Relaxed surfaces of Ca2Pd12Ge7 (P-6)

Miller indices refer to the conventional cell with roughly a = 10.1 Å, c = 3.9 Å. A slab's termination, or an adsorbate's site, needn't be the most stable one. Unless it was free, the lattice is the bulk crystal's, which may come from another functional.

A (12-31) slab (10 Ca, 35 Ge and 60 Pd atoms), relaxed in r2SCAN with the first 33 atoms held:
105
Lattice="10.9027 0 0 -2.049 12.6168 0 0 0 26.7087" pbc="T T F"
Ge 0.605 5.59 11.307
Pd 1.854 7.823 11.297
Ge 4.314 3.506 11.432
Pd 5.45 5.746 11.475
Ge 8.698 12.526 11.63
Ge 8.283 3.188 12.556
Ge 8.854 8.494 12.718
Pd 4.261 7.917 12.843
Ge 5.543 10.135 12.831
Ge 1.833 12.159 12.767
Pd 0.379 9.92 12.894
Pd 8.006 5.814 12.967
Ca 6.812 0.512 13.138
Pd -0.373 4.21 13.243
Pd -0.188 7.031 13.206
Pd 3.597 2.026 13.329
Pd 5.982 3.608 13.369
Pd 1.543 0.088 13.473
Pd 9.871 1.435 13.488
Ca 2.722 5.146 13.559
Pd 7.953 11.034 13.553
Ge 1.966 8.163 13.83
Pd 3.215 10.396 13.82
Ge 5.675 6.08 13.954
Pd 6.811 8.319 13.998
Ge 1.206 2.482 14.153
Ge 9.644 5.761 15.079
Ge -0.688 11.067 15.241
Ge 5.243 2.116 15.29
Ge 8.953 0.091 15.353
Pd 5.622 10.49 15.366
Pd 1.74 12.493 15.417
Pd 9.367 8.387 15.49
Ge 3.53 10.756 7.454
Ge -1.119 6.958 7.806
Ge 6.299 3.689 7.861
Ge 2.817 4.961 7.882
Ca 1.98 7.976 8.009
Pd 1.533 2.771 8.093
Pd 8.442 4.822 8.105
Pd 5.324 0.467 8.179
Pd 7.918 1.915 8.186
Pd 5.692 11.665 8.283
Pd 7.489 7.541 8.426
Pd -1.16 9.361 8.367
Pd 1.236 11.056 8.368
Ca 8.801 12.562 8.427
Pd 4.954 8.978 8.474
Ge 10.063 3.013 8.642
Pd 5.171 5.887 8.556
Ge 2.975 0.897 8.782
Pd 0.452 5.305 8.77
Pd 4.178 3.173 8.922
Ge 7.314 9.915 8.981
Ge 6.959 0.627 10.058
Ge 7.519 5.954 10.221
Ge 0.435 9.563 10.228
Ge 4.167 7.556 10.271
Pd 2.889 5.335 10.372
Pd 6.638 3.199 10.531
Pd -1.065 7.283 10.48
Ca 3.385 10.557 10.602
Pd 9.213 1.626 10.689
Pd 9.392 4.408 10.703
Pd 0.16 12.077 10.762
Pd 4.578 1.054 10.865
Pd 8.996 10.127 10.942
Ca 1.356 2.548 10.996
Pd 6.539 8.499 11.017
Pd 6.485 11.471 10.982
Ca 8.181 3.107 15.701
Pd 1.183 9.582 15.719
Pd 4.96 4.607 15.849
Pd 0.93 6.792 15.766
Pd 7.35 6.185 15.925
Pd 2.9 2.595 15.996
Pd 0.284 4.004 16.013
Pd 0.353 1.073 16.055
Ca 4.081 7.714 16.128
Pd 6.648 0.331 16.286
Ge 3.322 10.756 16.379
Ge 7.054 8.664 16.498
Pd 8.159 10.929 16.48
Ge 2.541 5.054 16.669
Ge 0.186 8.482 17.742
Pd -0.054 11.196 17.724
Pd 5.206 2.488 17.828
Pd 9.053 0.43 17.917
Ge 6.539 4.778 17.909
Ge 10.398 2.708 18.041
Ge 2.93 1.222 18.054
Ca 9.581 5.782 18.222
Pd 6.217 7.252 18.334
Pd 8.73 8.879 18.32
Pd 2.537 9.364 18.261
Pd 2.649 12.188 18.299
Pd 1.793 6.676 18.399
Pd 1.808 3.566 18.454
Pd 4.206 5.262 18.509
Pd 8.002 2.956 18.608
Ca 5.529 10.351 18.701
Ge 6.756 0.835 18.779
Pd 0.766 0.856 18.932
Ge 8.626 11.294 18.923
Ge 3.93 7.578 19.284

A (10-10) slab (4 Ca, 14 Ge and 24 Pd atoms), relaxed in r2SCAN with the first 19 atoms held:
42
Lattice="3.852 0 0 0 10.1995 0 0 0 31.4589" pbc="T T F"
Pd 1.926 7.681 12.066
Ge 0 9.355 12.291
Pd 0 1.615 12.577
Pd 1.926 3.437 13.656
Ge 1.926 5.993 13.925
Pd 0 7.658 14.184
Ca 1.926 0 14.58
Ge 0 2.405 14.994
Pd 0 4.906 15.116
Pd 1.926 6.79 16.343
Ge 0 8.639 16.457
Pd 1.926 3.231 16.652
Pd 0 0.927 16.98
Ge 0 5.1 17.525
Pd 1.926 9.281 18.019
Ge 1.926 1.536 18.551
Pd 0 7.283 18.561
Pd 0 3.111 18.897
Pd 1.926 5.278 19.579
Ge 0 3.516 7.673
Pd 1.926 1.65 7.758
Pd 1.926 8.812 8.13
Ge 0 0.055 8.308
Pd 0 5.975 8.294
Pd 1.926 4.167 9.191
Ge 1.926 6.742 9.609
Pd 0 2.107 9.769
Pd 0 8.286 10.052
Pd 1.926 0.161 10.894
Ge 1.926 2.666 11.264
Ca 0 5.153 11.577
Ge 1.926 7.774 20.116
Ca 0 0.047 20.659
Pd 1.926 2.565 20.889
Ge 0 4.264 21.079
Pd 0 6.695 21.381
Pd 1.926 8.35 22.572
Pd 0 2.563 22.873
Ge 1.926 1.181 23.26
Ca 1.926 5.052 23.408
Pd 0 9.985 23.646
Ge 0 7.459 23.828

A (0001) slab (6 Ca, 21 Ge and 36 Pd atoms), relaxed in r2SCAN with the first 21 atoms held:
63
Lattice="10.1995 0 0 -5.0998 8.8331 0 0 0 24.65" pbc="T T F"
Ca 0 0 11.362
Pd 7.089 1.572 11.362
Pd 2.917 1.908 11.362
Ge 5.1 2.944 11.362
Pd -0.927 3.489 11.362
Ge 1.561 4.012 11.362
Pd 5.294 5.353 11.362
Ge -2.405 5.475 11.362
Pd 2.542 6.285 11.362
Pd -1.615 7.892 11.362
Ge 0.845 8.178 11.362
Ge 2.429 0.371 13.288
Pd 4.921 0.89 13.288
Ge 8.664 1.919 13.288
Pd 0.918 2.45 13.288
Pd 6.968 3.817 13.288
Pd 3.41 4.126 13.288
Ca 0 5.889 13.288
Ge 4.206 6.544 13.288
Pd -3.437 6.813 13.288
Pd 2.519 8.403 13.288
Ge 1.494 3.952 7.403
Ge -2.424 5.564 7.403
Ge 0.931 8.151 7.403
Ca 0 0 7.497
Pd 7.058 1.543 7.572
Pd 2.907 1.949 7.572
Ge 5.1 2.944 7.626
Pd 5.335 5.341 7.572
Pd -0.96 3.627 7.697
Pd 2.439 6.188 7.697
Pd -1.478 7.851 7.697
Ge 2.454 0.373 9.412
Pd 4.939 0.965 9.443
Ge 8.65 1.938 9.412
Pd 0.912 2.428 9.417
Pd 6.895 3.795 9.443
Pd 3.466 4.074 9.443
Ca 0 5.889 9.411
Ge 4.196 6.522 9.412
Pd -3.453 6.83 9.417
Pd 2.542 8.409 9.417
Ge 5.1 2.944 15.138
Pd 7.15 1.559 15.178
Pd 2.875 1.862 15.178
Pd 5.275 5.412 15.178
Ca 0 0 15.293
Pd -0.934 3.529 15.291
Ge 1.528 3.962 15.276
Ge -2.433 5.529 15.276
Pd 2.511 6.259 15.291
Pd -1.576 7.878 15.291
Ge 0.905 8.175 15.276
Pd 4.94 0.999 16.859
Pd 6.865 3.779 16.859
Pd 3.495 4.056 16.859
Pd 0.859 2.262 17.062
Ca 0 5.889 17.13
Pd -3.57 6.958 17.062
Pd 2.712 8.446 17.062
Ge 2.558 0.419 17.246
Ge 8.557 2.006 17.246
Ge 4.184 6.408 17.246

A (21-31) slab (10 Ca, 35 Ge and 60 Pd atoms), relaxed in r2SCAN with the first 37 atoms held:
105
Lattice="10.9027 0 0 2.049 12.6168 0 0 0 27.2865" pbc="T T F"
Pd 2.916 10.408 11.417
Pd 11.412 11.956 11.48
Ca 2.729 7.208 11.64
Ge 0.756 0.331 11.708
Ge 2.62 4.105 11.804
Pd 6.813 0.502 11.86
Pd 4.257 1.995 11.899
Ge 6.589 2.987 12.145
Pd 9.081 10.155 12.061
Ge 6.82 11.842 12.06
Pd 4.92 4.926 12.208
Pd 10.574 7.575 12.556
Pd 11.276 4.812 12.812
Pd 1.549 2.257 13.111
Pd 5.945 7.428 13.15
Ge 4.299 9.39 13.201
Pd 4.392 12.046 13.483
Ge 8.336 8.261 13.59
Ca 8.181 5.146 13.742
Pd 6.638 10.107 13.732
Ge 10.131 11.987 13.698
Pd 10.409 0.364 13.94
Pd 8.002 1.913 14.003
Ge 10.298 2.904 14.23
Ca 12.271 9.781 14.163
Ge 1.259 6.678 14.327
Pd 5.452 3.075 14.383
Pd 2.896 4.568 14.422
Pd 5.671 0.111 14.583
Ge 3.41 1.798 14.583
Ge 5.228 5.56 14.667
Pd 3.559 7.499 14.731
Pd 9.213 10.148 15.079
Pd 9.915 7.385 15.335
Pd 11.091 4.831 15.634
Pd 4.584 10.001 15.672
Ge 2.938 11.964 15.724
Pd 2.2 1.952 7.718
Pd 5.265 12.021 7.906
Ge 7.191 4.233 8.259
Pd 8.809 2.288 8.448
Ge 11.113 3.162 8.435
Pd 6.492 9.59 8.375
Pd 6.941 6.725 8.588
Ge 1.926 6.889 8.576
Ca 2.105 12.514 8.644
Pd 9.459 5.04 8.677
Ge 8.614 8.587 8.804
Pd 4.243 7.713 8.917
Ca 4.085 4.523 9.037
Pd 1.9 9.293 9.066
Ge 4.197 10.207 9.143
Ge 4.105 1.325 9.213
Pd 10.146 10.424 9.351
Ge 7.865 0.261 9.519
Pd 7.633 11.852 9.638
Pd 6.271 2.358 9.682
Pd 10.678 7.528 9.671
Pd 1.086 4.999 9.977
Pd 1.72 2.25 10.316
Pd 4.925 12.267 10.618
Pd 7.344 4.852 10.72
Ge 5.66 6.813 10.702
Ge 9.709 5.686 11.057
Pd 8.039 7.625 11.125
Pd 5.672 9.414 11.053
Ca 9.536 2.546 11.207
Ge 11.469 9.46 11.178
Pd 0.924 1.966 16.012
Ge 6.693 1.911 16.249
Ge 6.979 10.847 16.157
Pd 3.231 0.075 16.269
Ca 6.792 7.72 16.271
Pd 9.067 2.929 16.517
Pd 6.639 4.445 16.514
Ca 10.916 12.394 16.695
Ge 8.941 5.457 16.815
Pd 4.083 5.665 16.84
Pd 1.494 7.249 16.878
Ge 10.724 9.244 16.857
Ge 2.097 4.161 17.001
Ge 3.842 8.157 17.195
Pd 2.195 10.084 17.203
Pd 4.381 2.73 17.293
Pd 5.75 0.121 17.764
Pd 8.406 9.925 17.985
Pd 9.659 7.413 18.23
Pd 3.193 12.577 18.198
Ge 10.446 2.058 18.43
Pd 10.703 4.656 18.442
Ge 3.486 0.836 18.654
Pd 1.875 2.618 18.834
Ge 5.245 4.639 18.819
Pd 7.538 5.622 18.847
Ca 5.407 10.362 18.878
Pd 5.218 7.161 18.992
Ca 7.4 2.389 19.169
Pd 2.705 5.24 19.181
Pd 10.996 9.85 19.237
Ge 7.497 8.03 19.342
Ge 11.664 6.731 19.437
Pd 2.662 8.25 19.378
Ge 9.392 11.762 19.393
Pd 9.599 0.014 19.545
Ge 2.341 10.712 19.668
